Relaxed crystal structures

CaCu3Zn3N (I4/mmm), relaxed in r2SCAN:
{"group": "I4/mmm", "cell": {"a": 3.604, "c": 34.367}, "sites": [["Cu", "4c", 0, 0.5, 0], ["Zn", "4e", 0, 0, 0.0544], ["Zn", "4e", 0, 0, 0.4454], ["Cu", "8g", 0, 0.5, 0.1088], ["Zn", "4e", 0, 0, 0.1601], ["N", "4e", 0, 0, 0.2132], ["Ca", "4e", 0, 0, 0.2829]]}

Sr3CaCu9Zn12N3 (P4mm), relaxed in r2SCAN:
{"group": "P4mm", "cell": {"a": 3.814, "c": 29.199}, "sites": [["Zn", "2c", 0.5, 0, 0], ["Cu", "1a", 0, 0, 0.0589], ["Cu", "1b", 0.5, 0.5, 0.0594], ["Zn", "2c", 0.5, 0, 0.1177], ["Cu", "1a", 0, 0, 0.1763], ["Cu", "1b", 0.5, 0.5, 0.1764], ["Zn", "2c", 0.5, 0, 0.2349], ["Cu", "1a", 0, 0, 0.2935], ["Cu", "1b", 0.5, 0.5, 0.2933], ["Zn", "2c", 0.5, 0, 0.3518], ["Cu", "1a", 0, 0, 0.4097], ["Cu", "1b", 0.5, 0.5, 0.4109], ["Zn", "2c", 0.5, 0, 0.4702], ["Zn", "1a", 0, 0, 0.5295], ["N", "1a", 0, 0, 0.593], ["Sr", "1b", 0.5, 0.5, 0.592], ["Sr", "1a", 0, 0, 0.6769], ["N", "1b", 0.5, 0.5, 0.6875], ["Zn", "1b", 0.5, 0.5, 0.749], ["N", "1b", 0.5, 0.5, 0.8124], ["Ca", "1a", 0, 0, 0.812], ["Sr", "1b", 0.5, 0.5, 0.8986], ["Cu", "1a", 0, 0, 0.9463]]}
